Relaxed structures: YPd3Ga4

The amount of Ag in YPd3Ga4 was varied, by putting it in place of one Pd atom (8-fold site) in cells of 32 and 16 atoms. In each cell the atoms and the lattice relaxed.

YPd3Ga4 (P4/mmm), relaxed in r2SCAN:
{"group": "P4/mmm", "cell": {"a": 4.135, "c": 8.471}, "sites": [["Ga", "4i", 0, 0.5, 0.3238], ["Pd", "1b", 0, 0, 0.5], ["Pd", "2h", 0.5, 0.5, 0.1555], ["Y", "1a", 0, 0, 0]]}

YPd3Ga4 (P4/mmm), relaxed in PBEsol:
{"group": "P4/mmm", "cell": {"a": 4.075, "c": 8.575}, "sites": [["Ga", "4i", 0, 0.5, 0.3232], ["Pd", "1b", 0, 0, 0.5], ["Pd", "2h", 0.5, 0.5, 0.1524], ["Y", "1a", 0, 0, 0]]}

YPd3Ga4 (P4/mmm), relaxed in r2SCAN+SOC:
{"group": "P4/mmm", "cell": {"a": 4.132, "c": 8.477}, "sites": [["Ga", "4i", 0, 0.5, 0.3238], ["Pd", "1b", 0, 0, 0.5], ["Pd", "2h", 0.5, 0.5, 0.1554], ["Y", "1a", 0, 0, 0]]}

YPd3Ga4 (P4/mmm), relaxed in HSE06:
{"group": "P4/mmm", "cell": {"a": 4.138, "c": 8.523}, "sites": [["Ga", "4i", 0, 0.5, 0.3242], ["Pd", "1b", 0, 0, 0.5], ["Pd", "2h", 0.5, 0.5, 0.1556], ["Y", "1a", 0, 0, 0]]}

Ag substituting for Pd (8-fold site) in YPd3Ga4 (P4/mmm), 8.33% Ag, relaxed in r2SCAN:
{"group": "I4/mmm", "cell": {"a": 8.143, "c": 17.559}, "sites": [["Ag", "2a", 0, 0, 0], ["Ga", "16n", 0, 0.2494, 0.4123], ["Ga", "16n", 0, 0.2552, 0.0909], ["Pd", "2b", 0, 0, 0.5], ["Pd", "4c", 0, 0.5, 0], ["Pd", "16m", 0.248, 0.248, 0.3254], ["Y", "4d", 0, 0.5, 0.25], ["Y", "4e", 0, 0, 0.2483]]}

Ag substituting for Pd (8-fold site) in YPd3Ga4 (P4/mmm), 8.33% Ag, relaxed in PBEsol:
{"group": "I4/mmm", "cell": {"a": 8.047, "c": 17.674}, "sites": [["Ag", "2a", 0, 0, 0], ["Ga", "16n", 0, 0.2494, 0.412], ["Ga", "16n", 0, 0.2548, 0.0915], ["Pd", "2b", 0, 0, 0.5], ["Pd", "4c", 0, 0.5, 0], ["Pd", "16m", 0.2474, 0.2474, 0.3241], ["Y", "4d", 0, 0.5, 0.25], ["Y", "4e", 0, 0, 0.2473]]}

Ag substituting for Pd (8-fold site) in YPd3Ga4 (P4/mmm), 8.33% Ag, relaxed in r2SCAN+SOC:
{"group": "I4/mmm", "cell": {"a": 8.14, "c": 17.56}, "sites": [["Ag", "2a", 0, 0, 0], ["Ga", "16n", 0, 0.2494, 0.4124], ["Ga", "16n", 0, 0.2552, 0.0908], ["Pd", "2b", 0, 0, 0.5], ["Pd", "4c", 0, 0.5, 0], ["Pd", "16m", 0.2481, 0.2481, 0.3254], ["Y", "4d", 0, 0.5, 0.25], ["Y", "4e", 0, 0, 0.2483]]}

Ag substituting for Pd (8-fold site) in YPd3Ga4 (P4/mmm), 8.33% Ag, relaxed in HSE06:
{"group": "I4/mmm", "cell": {"a": 8.137, "c": 17.724}, "sites": [["Ag", "2a", 0, 0, 0], ["Ga", "16n", 0, 0.2492, 0.4127], ["Ga", "16n", 0, 0.2557, 0.091], ["Pd", "2b", 0, 0, 0.5], ["Pd", "4c", 0, 0.5, 0], ["Pd", "16m", 0.2476, 0.2476, 0.3254], ["Y", "4d", 0, 0.5, 0.25], ["Y", "4e", 0, 0, 0.248]]}

Ag substituting for Pd (8-fold site) in YPd3Ga4 (P4/mmm), 16.7% Ag, relaxed in r2SCAN:
{"group": "I4/mmm", "cell": {"a": 5.819, "c": 17.37}, "sites": [["Ag", "2a", 0, 0, 0], ["Ga", "16m", 0.2444, 0.2444, 0.4092], ["Pd", "2b", 0, 0, 0.5], ["Pd", "8g", 0, 0.5, 0.1741], ["Y", "4e", 0, 0, 0.2463]]}

Ag substituting for Pd (8-fold site) in YPd3Ga4 (P4/mmm), 16.7% Ag, relaxed in PBEsol:
{"group": "I4/mmm", "cell": {"a": 5.703, "c": 17.743}, "sites": [["Ag", "2a", 0, 0, 0], ["Ga", "16m", 0.2454, 0.2454, 0.4085], ["Pd", "2b", 0, 0, 0.5], ["Pd", "8g", 0, 0.5, 0.1763], ["Y", "4e", 0, 0, 0.2471]]}

Ag substituting for Pd (8-fold site) in YPd3Ga4 (P4/mmm), 16.7% Ag, relaxed in r2SCAN+SOC:
{"group": "I4/mmm", "cell": {"a": 5.819, "c": 17.357}, "sites": [["Ag", "2a", 0, 0, 0], ["Ga", "16m", 0.2444, 0.2444, 0.4092], ["Pd", "2b", 0, 0, 0.5], ["Pd", "8g", 0, 0.5, 0.1741], ["Y", "4e", 0, 0, 0.2463]]}

Ag substituting for Pd (8-fold site) in YPd3Ga4 (P4/mmm), 16.7% Ag, relaxed in HSE06:
{"group": "I4/mmm", "cell": {"a": 5.845, "c": 17.374}, "sites": [["Ag", "2a", 0, 0, 0], ["Ga", "16m", 0.2439, 0.2439, 0.4094], ["Pd", "2b", 0, 0, 0.5], ["Pd", "8g", 0, 0.5, 0.1737], ["Y", "4e", 0, 0, 0.2459]]}
